Relaxed structures: Rb2TiBr6

In Rb2TiBr6, one Ti atom in 4 was replaced by In or Sb. All runs used one cell of 36 atoms, in which the atoms and the lattice relaxed.

Rb2TiBr6 (Fm-3m), relaxed in r2SCAN:
{"group": "Fm-3m", "cell": {"a": 10.559}, "sites": [["Br", "24e", 0, 0, 0.2385], ["Rb", "8c", 0.25, 0.25, 0.25], ["Ti", "4a", 0, 0, 0]]}

In substituting for Ti in Rb2TiBr6 (Fm-3m), 1 in 4, spin-polarized, relaxed in r2SCAN:
{"group": "Pm-3m", "cell": {"a": 10.59}, "sites": [["Br", "6e", 0, 0, 0.2531], ["Br", "6f", 0.2377, 0.5, 0.5], ["Br", "12h", 0, 0.2625, 0.5], ["In", "1a", 0, 0, 0], ["Rb", "8g", 0.2481, 0.2481, 0.2481], ["Ti", "3c", 0, 0.5, 0.5]]}

In substituting for Ti in Rb2TiBr6 (Fm-3m), 1 in 4, spin-polarized, relaxed in PBEsol:
{"group": "Pm-3m", "cell": {"a": 10.43}, "sites": [["Br", "6e", 0, 0, 0.2559], ["Br", "6f", 0.2396, 0.5, 0.5], ["Br", "12h", 0, 0.2606, 0.5], ["In", "1a", 0, 0, 0], ["Rb", "8g", 0.248, 0.248, 0.248], ["Ti", "3c", 0, 0.5, 0.5]]}

Sb substituting for Ti in Rb2TiBr6 (Fm-3m), 1 in 4, spin-polarized, relaxed in r2SCAN:
{"group": "Pm-3m", "cell": {"a": 10.632}, "sites": [["Br", "6e", 0, 0, 0.2528], ["Br", "6f", 0.2375, 0.5, 0.5], ["Br", "12h", 0, 0.2633, 0.5], ["Rb", "8g", 0.2516, 0.2516, 0.2516], ["Sb", "1a", 0, 0, 0], ["Ti", "3c", 0, 0.5, 0.5]]}

Sb substituting for Ti in Rb2TiBr6 (Fm-3m), 1 in 4, spin-polarized, relaxed in PBEsol:
{"group": "Pm-3m", "cell": {"a": 10.469}, "sites": [["Br", "6e", 0, 0, 0.2557], ["Br", "6f", 0.2394, 0.5, 0.5], ["Br", "12h", 0, 0.2613, 0.5], ["Rb", "8g", 0.2515, 0.2515, 0.2515], ["Sb", "1a", 0, 0, 0], ["Ti", "3c", 0, 0.5, 0.5]]}
